Relaxed point defects in Hg2BeTe3 (Cmc21)

Each is one defect in a periodic cell, named by the atoms that it adds and removes. Nearby atoms may have rearranged, and its site needn't be the most stable one. Unless it was free, the lattice is the bulk crystal's, which may come from another functional.

One interstitial Ne atom (Be12Hg24NeTe36), relaxed in r2SCAN+rVV10 with the lattice free:
73
Lattice="-13.1229 0.004 -0.015 -0.0164 0.0054 -14.3917 19.6632 -11.4129 -21.5608" pbc="T T T"
Te 13.097 -10.408 -33.535
Te 8.511 -9.995 -33.157
Te 4.587 -10.1 -33.128
Te 6.515 -8.603 -29.948
Te 11.099 -9.031 -29.553
Te 15.05 -9.017 -29.574
Be 13.083 -10.231 -28.817
Hg 4.418 -10.089 -28.784
Hg 8.585 -10.108 -28.759
Te 13.084 -10.416 -26.341
Te 6.508 -6.618 -26.345
Te 4.543 -9.98 -25.965
Te -2.016 -6.197 -25.978
Te 8.494 -9.996 -25.947
Te 1.945 -6.205 -25.949
Hg 11.002 -8.908 -25.172
Be 6.52 -8.783 -25.199
Hg 15.152 -8.922 -25.131
Te -0.125 -4.762 -22.783
Te 6.478 -8.611 -22.724
Te 11.108 -9.025 -22.357
Te 4.525 -5.185 -22.369
Te 8.487 -5.222 -22.388
Te 15.076 -9.033 -22.332
Hg 1.925 -6.252 -21.659
Hg 17.573 -10.299 -21.567
Be 13.09 -10.232 -21.62
Hg 8.587 -10.089 -21.585
Be 6.52 -6.407 -21.616
Hg -2.164 -6.324 -21.566
Ne 4.154 -7.62 -20.382
Te -0.011 -2.809 -19.153
Te 6.647 -6.577 -19.118
Te -1.983 -6.191 -18.761
Te 1.934 -6.181 -18.793
Te -8.562 -2.399 -18.783
Te -4.615 -2.37 -18.781
Hg 11.031 -8.913 -17.977
Hg 15.242 -8.915 -18.01
Be 6.547 -8.789 -18.038
Hg 4.475 -5.141 -18.018
Be -0.013 -4.978 -18.018
Hg 8.689 -5.046 -17.916
Te -6.608 -0.989 -15.572
Te 0 -4.822 -15.548
Te 4.564 -5.217 -15.187
Te -2.027 -1.52 -15.227
Te 1.93 -1.4 -15.172
Te 8.518 -5.231 -15.126
Be 6.526 -6.44 -14.431
Hg -2.086 -6.326 -14.398
Hg 2.087 -6.329 -14.366
Be -0.024 -2.649 -14.442
Hg -8.699 -2.505 -14.417
Hg -4.566 -2.513 -14.38
Te -0.008 -2.82 -11.969
Te -8.556 -2.38 -11.602
Te -4.609 -2.388 -11.573
Be -0.022 -4.991 -10.863
Hg 4.464 -5.084 -10.783
Hg 8.614 -5.113 -10.819
Hg 2.066 -1.293 -10.797
Be -6.586 -1.166 -10.85
Hg -2.089 -1.386 -10.729
Te -6.586 -0.99 -8.375
Te 1.942 -1.406 -7.983
Te -2.016 -1.413 -7.932
Be -0.026 -2.616 -7.231
Hg -8.677 -2.485 -7.206
Hg -4.534 -2.53 -7.201
Hg -2.08 -1.278 -3.657
Be -6.582 -1.175 -3.656
Hg 2.09 -1.299 -3.593
